Relaxed surfaces of AuHf2Ru (P4/nmm)

Miller indices refer to the conventional cell with roughly a = 3.3 Å, c = 13.5 Å. A slab's termination, or an adsorbate's site, needn't be the most stable one. Unless it was free, the lattice is the bulk crystal's, which may come from another functional.

A (001) slab (2 Au, 4 Hf and 2 Ru atoms), relaxed in r2SCAN:
8
Lattice="3.327 0 0 0 3.327 0 0 0 26.4167" pbc="T T F"
Au 2.495 2.495 7.375
Hf 0.832 0.832 9.005
Ru 2.495 2.495 10.578
Hf 0.832 0.832 12.217
Hf 2.495 2.495 14.2
Ru 0.832 0.832 15.839
Hf 2.495 2.495 17.411
Au 0.832 0.832 19.042

A (104) slab (10 Au, 20 Hf and 10 Ru atoms), relaxed in r2SCAN:
40
Lattice="3.327 0 0 0 18.6514 0 0 0 24.5703" pbc="T T F"
Au 2.495 13.764 7.169
Au 0.832 16.31 7.317
Hf 2.495 0.114 7.564
Hf 2.495 4.264 7.639
Hf 0.832 11.499 7.562
Ru 0.832 2.19 7.878
Hf 0.832 7.132 7.933
Ru 2.495 9.292 8.1
Au 0.832 13.936 9.642
Hf 2.495 16.256 9.627
Au 2.495 11.626 9.842
Ru 0.832 18.444 9.811
Hf 2.495 2.165 9.976
Hf 0.832 4.729 10.171
Ru 2.495 6.99 10.249
Hf 0.832 9.305 10.154
Hf 2.495 13.852 11.988
Ru 0.832 16.039 11.967
Hf 2.495 18.363 12.067
Au 0.832 11.539 12.159
Au 2.495 9.147 12.412
Hf 0.832 2.323 12.503
Ru 2.495 4.647 12.604
Hf 0.832 6.834 12.582
Ru 0.832 13.696 14.321
Hf 2.495 11.381 14.416
Hf 2.495 15.957 14.399
Hf 0.832 18.521 14.595
Au 0.832 9.06 14.729
Ru 2.495 2.242 14.759
Hf 0.832 4.43 14.944
Au 2.495 6.75 14.929
Ru 0.832 11.394 16.47
Hf 2.495 13.554 16.637
Ru 2.495 18.496 16.693
Hf 0.832 16.422 16.931
Hf 0.832 1.921 17.006
Hf 2.495 9.187 17.008
Au 2.495 4.376 17.254
Au 0.832 6.922 17.401

A (105) slab (12 Au, 24 Hf and 12 Ru atoms), relaxed in r2SCAN:
48
Lattice="3.327 0 0 0 21.154 0 0 0 27.0606" pbc="T T F"
Au 0.832 0.047 7.298
Hf 2.495 2.369 7.863
Ru 0.832 4.39 8.378
Hf 2.495 6.47 8.356
Au 2.495 15.88 8.725
Hf 0.832 9.232 8.894
Hf 0.832 13.584 8.923
Au 0.832 18.389 9.081
Ru 2.495 11.356 9.264
Hf 2.495 20.762 9.571
Ru 0.832 1.801 10.042
Hf 2.495 4.14 10.469
Hf 0.832 6.651 10.921
Ru 2.495 8.87 11.206
Au 2.495 13.506 11.21
Au 0.832 15.824 11.202
Hf 0.832 11.169 11.319
Hf 2.495 18.133 11.409
Ru 0.832 20.312 11.786
Hf 2.495 1.496 12.247
Hf 0.832 4.018 13.003
Ru 2.495 6.302 13.353
Hf 0.832 8.485 13.531
Au 0.832 13.197 13.509
Hf 2.495 15.509 13.53
Au 2.495 10.797 13.552
Ru 0.832 17.693 13.708
Hf 2.495 19.976 14.057
Hf 0.832 1.345 14.813
Ru 2.495 3.682 15.275
Hf 0.832 5.862 15.651
Hf 2.495 12.825 15.742
Au 2.495 8.17 15.859
Au 0.832 10.488 15.851
Ru 0.832 15.125 15.855
Hf 2.495 17.344 16.14
Hf 0.832 19.854 16.591
Ru 2.495 1.039 17.018
Hf 0.832 3.233 17.49
Ru 0.832 12.639 17.796
Au 2.495 5.606 17.979
Hf 2.495 10.411 18.138
Hf 2.495 14.763 18.167
Au 0.832 8.114 18.336
Hf 0.832 17.525 18.705
Ru 2.495 19.605 18.682
Hf 0.832 0.471 19.197
Au 2.495 2.794 19.763

A (215) slab (16 Au, 32 Hf and 16 Ru atoms), relaxed in r2SCAN:
64
Lattice="7.4393 0 0 0 15.0372 0 0 0 25.1737" pbc="T T F"
Au 6.843 14.93 7.474
Hf 4.807 12.931 7.761
Hf 0.3 10.003 8.084
Ru 2.757 11.44 8.131
Au 6.315 2.594 8.236
Au 4.004 0.505 8.529
Hf 1.009 4.295 8.577
Hf 5.654 7.385 8.563
Hf 1.729 13.712 8.698
Ru 3.44 5.94 8.854
Ru 6.923 12.123 9.213
Hf 4.844 10.307 9.302
Au 3.309 3.06 9.427
Au 1.112 1.332 9.712
Hf 2.518 8.239 9.691
Hf 5.517 4.685 9.857
Ru 0.285 6.47 9.936
Hf 6.278 14.628 10.091
Ru 4.073 12.946 10.347
Hf 1.863 11.124 10.537
Hf 7.061 9.039 10.883
Ru 4.878 7.275 11.148
Au 5.486 2.054 11.186
Au 0.376 3.762 11.205
Hf 2.612 5.496 11.198
Hf 3.257 0.338 11.252
Ru 1.085 13.712 11.507
Hf 6.29 11.883 11.8
Hf 4.085 9.746 12.175
Ru 1.893 7.96 12.374
Hf 0.352 1.096 12.609
Au 2.616 2.784 12.565
Au 4.823 4.577 12.608
Hf 7.087 6.265 12.565
Ru 5.547 14.438 12.8
Hf 3.354 12.652 12.999
Hf 1.15 10.515 13.374
Ru 6.355 8.686 13.667
Hf 4.182 7.023 13.922
Ru 2.561 0.086 14.025
Hf 4.827 1.865 13.976
Au 7.064 3.599 13.969
Au 1.953 5.307 13.987
Hf 0.379 13.359 14.291
Hf 5.576 11.274 14.637
Ru 3.367 9.452 14.827
Hf 1.161 7.77 15.083
Ru 7.154 0.891 15.237
Hf 1.922 2.676 15.317
Au 6.327 6.028 15.461
Hf 4.921 14.159 15.483
Au 4.13 4.301 15.746
Hf 2.595 12.091 15.871
Ru 0.517 10.275 15.961
Ru 3.999 1.421 16.32
Hf 5.71 8.686 16.475
Hf 6.43 3.065 16.597
Au 3.435 6.856 16.645
Hf 1.785 15.013 16.61
Au 1.124 4.767 16.937
Ru 4.682 10.958 17.043
Hf 7.139 12.395 17.09
Hf 2.633 9.467 17.413
Au 0.597 7.468 17.7

A (214) slab (16 Au, 32 Hf and 16 Ru atoms), relaxed in r2SCAN:
64
Lattice="7.4393 0 0 2.9757 14.3595 0 0 0 24.6214" pbc="T T F"
Au 6.285 2.184 7.339
Au 3.495 2.921 7.349
Au 4.019 0.265 7.549
Hf 4.812 12.772 7.617
Hf 1.017 3.971 7.697
Hf 7.74 9.804 7.691
Hf 5.601 7.121 7.94
Ru 2.742 11.268 7.905
Ru 3.396 5.619 8.106
Au 1.18 1.028 8.543
Hf 9.298 13.538 8.702
Hf 5.445 4.267 8.941
Hf 4.834 10.036 8.956
Ru 6.961 11.845 8.97
Ru 7.672 6.089 9.184
Hf 2.495 7.9 9.155
Hf 6.279 14.189 10.146
Au 5.513 1.561 10.151
Au 7.829 3.269 10.233
Ru 4.107 12.536 10.233
Hf 9.288 10.713 10.254
Hf 2.584 5.015 10.396
Hf 7.046 8.588 10.376
Ru 4.833 6.807 10.478
Hf 0.362 0.489 11.442
Au 2.642 2.178 11.459
Ru 8.56 13.166 11.5
Au 4.82 3.947 11.638
Hf 6.309 11.33 11.583
Hf 7.039 5.669 11.752
Ru 1.864 7.371 11.773
Hf 4.087 9.181 11.753
Ru 5.575 13.772 12.848
Hf 4.864 1.114 12.87
Hf 3.352 11.962 12.869
Au 7.083 2.836 12.984
Hf 8.57 9.813 13.039
Ru 6.319 7.977 13.121
Au 1.822 4.605 13.162
Hf 4.101 6.294 13.179
Ru 10.046 14.336 14.144
Hf 1.88 1.768 14.226
Hf 7.833 12.555 14.246
Au 4.074 3.514 14.389
Ru 3.333 8.607 14.388
Hf 5.59 10.43 14.368
Au 6.39 5.222 14.471
Hf 8.6 6.954 14.476
Ru 4.231 0.694 15.437
Hf 4.944 13.243 15.466
Hf 6.458 2.516 15.681
Ru 7.918 9.298 15.651
Hf 2.605 11.107 15.666
Hf 5.581 7.605 15.919
Au 3.284 5.755 16.079
Ru 1.068 1.164 16.515
Ru 4.698 9.875 16.717
Hf 9.278 14.022 16.681
Hf 3.446 2.812 16.924
Hf 7.139 11.339 16.931
Hf 2.627 8.371 17.005
Au 7.884 6.518 17.072
Au 0.969 3.862 17.273
Au 5.618 4.599 17.282

A (103) slab (8 Au, 16 Hf and 8 Ru atoms), relaxed in r2SCAN:
32
Lattice="3.327 0 0 0 16.4436 0 0 0 25.2564" pbc="T T F"
Au 2.495 7.699 7.102
Hf 0.832 5.608 7.768
Ru 2.495 3.65 8.676
Hf 0.832 1.515 8.798
Hf 2.495 15.148 8.848
Hf 2.495 11.029 9.231
Ru 0.832 13.107 9.327
Au 0.832 8.672 9.37
Au 2.495 6.279 9.989
Hf 0.832 4.008 10.713
Ru 2.495 1.728 11.127
Hf 0.832 15.913 11.315
Hf 2.495 13.308 11.402
Ru 0.832 10.959 11.571
Hf 2.495 8.793 11.785
Au 0.832 6.52 12.287
Au 2.495 4.154 12.969
Hf 0.832 1.882 13.472
Ru 2.495 16.158 13.686
Hf 2.495 11.205 13.941
Hf 0.832 13.81 13.855
Ru 0.832 8.946 14.129
Hf 2.495 6.666 14.543
Au 0.832 4.395 15.267
Au 2.495 2.002 15.886
Ru 2.495 14.011 15.929
Hf 0.832 16.089 16.025
Hf 0.832 11.97 16.408
Hf 2.495 9.159 16.459
Ru 0.832 7.024 16.581
Hf 2.495 5.066 17.488
Au 0.832 2.975 18.154

A (213) slab (16 Au, 32 Hf and 16 Ru atoms), relaxed in r2SCAN:
64
Lattice="7.4393 0 0 -1.4879 13.8094 0 0 0 26.0937" pbc="T T F"
Au 5.04 3.651 7.088
Hf -0.382 5.316 7.766
Ru 1.916 6.782 8.328
Hf 4.134 8.259 8.37
Hf 6.249 10.939 8.386
Au 6.928 1.94 8.537
Hf 4.772 0.094 8.558
Au 1.708 3.723 8.616
Ru 1.236 12.342 8.71
Hf 3.991 5.292 8.995
Ru 6.226 7.12 9.507
Hf 1.024 8.9 9.634
Hf 1.743 0.713 9.664
Hf 3.343 11.052 9.658
Ru 5.43 12.847 9.847
Au 3.972 2.437 9.859
Au 6.295 4.231 10.251
Hf 1.13 5.905 10.555
Ru 3.374 7.664 10.847
Hf 5.567 9.468 10.941
Hf 0.375 11.593 11.018
Hf 6.283 1.276 11.232
Ru 2.599 13.405 11.155
Au 1.116 2.95 11.437
Au 3.353 4.704 11.701
Hf 5.557 6.411 11.999
Ru 0.382 8.103 12.197
Hf 2.603 9.911 12.356
Hf 4.814 12.072 12.398
Ru 1.104 0.098 12.484
Hf 3.331 1.749 12.633
Au 5.581 3.443 12.902
Au 0.37 5.213 13.192
Hf 2.62 6.908 13.461
Ru 4.847 8.558 13.609
Hf -0.351 10.393 13.696
Hf 1.861 12.555 13.738
Ru 5.569 0.553 13.896
Hf 0.394 2.245 14.095
Au 2.599 3.953 14.392
Au 4.835 5.707 14.656
Hf -0.331 7.381 14.862
Ru 1.864 9.061 14.938
Hf 4.088 10.873 15.075
Ru 2.578 0.993 15.247
Hf -1.104 12.997 15.153
Hf 4.821 2.752 15.539
Au -0.343 4.425 15.843
Au 1.979 6.22 16.235
Ru -0.967 9.619 16.247
Hf 4.209 7.943 16.43
Hf 1.12 11.414 16.435
Hf 3.44 13.566 16.46
Ru 7.165 1.537 16.587
Hf 1.96 3.365 17.098
Ru 3.228 10.124 17.384
Au 4.243 4.933 17.478
Hf 1.179 8.563 17.536
Au 6.462 6.716 17.557
Hf 1.817 0.398 17.724
Hf 5.653 11.527 17.708
Ru 4.035 1.875 17.766
Hf 6.333 3.341 18.328
Au 0.912 5.006 19.006

A (106) slab (12 Au, 24 Hf and 12 Ru atoms), relaxed in r2SCAN:
48
Lattice="3.327 0 0 0 23.8589 0 0 0 25.463" pbc="T T F"
Au 0.832 23.743 7.266
Hf 2.495 2.165 7.973
Hf 0.832 11.817 7.976
Hf 0.832 16.102 8.269
Au 2.495 18.389 8.275
Ru 2.495 13.829 8.44
Ru 0.832 4.152 8.631
Hf 2.495 6.238 8.772
Au 0.832 20.825 8.886
Hf 2.495 23.144 9.497
Hf 0.832 8.953 9.726
Ru 0.832 1.432 10.115
Ru 2.495 11.15 10.111
Hf 0.832 13.516 10.492
Au 2.495 15.85 10.538
Hf 2.495 3.749 10.685
Au 0.832 18.172 10.76
Hf 2.495 20.46 11.203
Hf 0.832 6.216 11.37
Ru 0.832 22.54 11.76
Ru 2.495 8.468 11.939
Hf 2.495 0.955 12.27
Hf 0.832 10.614 12.434
Au 2.495 12.902 12.654
Au 0.832 15.331 12.809
Hf 2.495 17.619 13.029
Hf 0.832 3.419 13.193
Ru 0.832 19.765 13.524
Ru 2.495 5.693 13.703
Hf 2.495 22.017 14.093
Hf 0.832 7.773 14.26
Au 2.495 10.061 14.703
Hf 0.832 0.625 14.778
Au 0.832 12.383 14.925
Hf 2.495 14.718 14.971
Ru 2.495 2.942 15.348
Ru 0.832 17.083 15.352
Hf 2.495 19.28 15.737
Hf 0.832 5.089 15.966
Au 2.495 7.408 16.577
Hf 0.832 21.995 16.691
Ru 2.495 0.222 16.832
Ru 0.832 14.404 17.023
Au 0.832 9.844 17.188
Hf 2.495 12.131 17.194
Hf 0.832 2.209 17.49
Hf 2.495 16.416 17.487
Au 2.495 4.49 18.197

A (106) slab (12 Au, 24 Hf and 12 Ru atoms), relaxed in r2SCAN with the first 20 atoms held:
48
Lattice="3.327 0 0 0 23.8589 0 0 0 27.2853" pbc="T T F"
Hf 2.495 20.296 11.54
Ru 2.495 8.495 11.737
Ru 0.832 22.522 11.904
Hf 0.832 10.721 12.1
Hf 2.495 0.961 12.377
Au 2.495 12.968 12.496
Au 0.832 15.265 12.967
Hf 0.832 3.414 13.086
Hf 2.495 17.512 13.363
Ru 2.495 5.711 13.559
Ru 0.832 19.738 13.726
Hf 0.832 7.937 13.923
Hf 2.495 22.036 14.199
Au 2.495 10.185 14.318
Au 0.832 12.481 14.789
Hf 0.832 0.63 14.909
Hf 2.495 14.729 15.185
Ru 2.495 2.928 15.381
Ru 0.832 16.955 15.548
Hf 0.832 5.154 15.745
Au 0.832 23.532 7.466
Hf 2.495 1.981 8.029
Ru 0.832 4.044 8.566
Hf 2.495 6.138 8.626
Au 0.832 20.696 9.236
Hf 0.832 9.063 9.495
Hf 2.495 23.005 9.717
Ru 2.495 11.152 10.128
Ru 0.832 1.363 10.185
Hf 0.832 13.411 10.218
Au 2.495 15.668 10.444
Hf 2.495 3.712 10.616
Au 0.832 17.999 11.046
Hf 0.832 6.227 11.196
Hf 2.495 19.222 16.089
Au 2.495 7.451 16.239
Hf 0.832 21.737 16.669
Au 0.832 9.781 16.841
Ru 2.495 0.228 17.1
Hf 2.495 12.038 17.067
Ru 0.832 14.298 17.157
Hf 0.832 2.444 17.569
Hf 2.495 16.387 17.79
Au 2.495 4.754 18.049
Hf 0.832 19.311 18.659
Ru 2.495 21.406 18.719
Hf 0.832 23.468 19.256
Au 2.495 1.918 19.819
